Relaxed crystal structures

Ni3RhGe4 (Pm), relaxed in r2SCAN:
{"group": "Pm", "cell": {"a": 5.405, "b": 3.414, "c": 5.981, "beta": 90}, "sites": [["Ni", "1a", 0, 0, 0], ["Ni", "1a", 0.4945, 0, 0.8931], ["Ni", "1b", 0.5049, 0.5, 0.5072], ["Rh", "1b", 0.0038, 0.5, 0.3881], ["Ge", "1a", 0.3174, 0, 0.275], ["Ge", "1a", 0.8054, 0, 0.6251], ["Ge", "1b", 0.1924, 0.5, 0.7808], ["Ge", "1b", 0.69, 0.5, 0.1074]]}

TbNiGe2 (Immm), relaxed in r2SCAN:
{"group": "Immm", "cell": {"a": 4.158, "b": 8.468, "c": 15.914}, "sites": [["Tb", "4i", 0, 0, 0.2046], ["Tb", "4g", 0, 0.2419, 0], ["Ni", "8l", 0, 0.2492, 0.3515], ["Ge", "4i", 0, 0, 0.4206], ["Ge", "4j", 0.5, 0, 0.0768], ["Ge", "8l", 0, 0.3425, 0.1958]]}

Ni3IrGe4 (Pm), relaxed in r2SCAN:
{"group": "Pm", "cell": {"a": 5.359, "b": 3.478, "c": 5.978, "beta": 90.04}, "sites": [["Ni", "1a", 0, 0, 0], ["Ni", "1a", 0.4941, 0, 0.1056], ["Ni", "1b", 0.5046, 0.5, 0.4965], ["Ir", "1b", 0.0031, 0.5, 0.6108], ["Ge", "1a", 0.3173, 0, 0.724], ["Ge", "1a", 0.8056, 0, 0.3761], ["Ge", "1b", 0.1933, 0.5, 0.2166], ["Ge", "1b", 0.6899, 0.5, 0.898]]}

Sc2Ni3Ge5 (Cmc21), relaxed in r2SCAN:
{"group": "Cmc2_1", "cell": {"a": 3.975, "b": 23.248, "c": 6.544}, "sites": [["Sc", "4a", 0, 0.023, 0], ["Sc", "4a", 0, 0.3272, 0.0081], ["Ni", "4a", 0, 0.1048, 0.2655], ["Ni", "4a", 0, 0.2788, 0.4738], ["Ni", "4a", 0, 0.4472, 0.2225], ["Ge", "4a", 0, 0.0957, 0.632], ["Ge", "4a", 0, 0.2029, 0.1958], ["Ge", "4a", 0, 0.2139, 0.7731], ["Ge", "4a", 0, 0.3828, 0.5176], ["Ge", "4a", 0, 0.4533, 0.8373]]}

Sc2Ni3Ge5 (Ibam), relaxed in r2SCAN:
{"group": "Ibam", "cell": {"a": 9.547, "b": 11.168, "c": 5.77}, "sites": [["Sc", "8j", 0.2713, 0.3605, 0], ["Ni", "8j", 0.1057, 0.1404, 0], ["Ni", "4b", 0.5, 0, 0.25], ["Ge", "4a", 0, 0, 0.25], ["Ge", "8g", 0, 0.2759, 0.25], ["Ge", "8j", 0.3333, 0.0935, 0]]}

La2Ni3Ge5 (Ibam), relaxed in r2SCAN:
{"group": "Ibam", "cell": {"a": 9.837, "b": 11.933, "c": 6.013}, "sites": [["La", "8j", 0.259, 0.3694, 0], ["Ni", "8j", 0.1113, 0.1321, 0], ["Ni", "4b", 0.5, 0, 0.25], ["Ge", "4a", 0, 0, 0.25], ["Ge", "8g", 0, 0.2581, 0.25], ["Ge", "8j", 0.3528, 0.105, 0]]}
